Relaxed crystal structures

Ti4SiC3 (P63/mmc), no spin, relaxed in r2SCAN:
{"group": "P6_3/mmc", "cell": {"a": 3.071, "c": 22.621}, "sites": [["Ti", "4f", "1/3", "2/3", 0.0534], ["Ti", "4e", 0, 0, 0.1603], ["Si", "2c", "1/3", "2/3", 0.25], ["C", "4f", "2/3", "1/3", 0.112], ["C", "2a", 0, 0, 0]]}

Hf2TiC2 (C2/m), relaxed in r2SCAN:
{"group": "C2/m", "cell": {"a": 10.294, "b": 4.62, "c": 6.375, "beta": 112.37}, "sites": [["Hf", "4i", 0.016, 0, 0.251], ["Hf", "4i", 0.3318, 0, 0.9137], ["Ti", "4i", 0.347, 0, 0.4046], ["C", "4i", 0.1709, 0, 0.0887], ["C", "4i", 0.4957, 0, 0.7382]]}
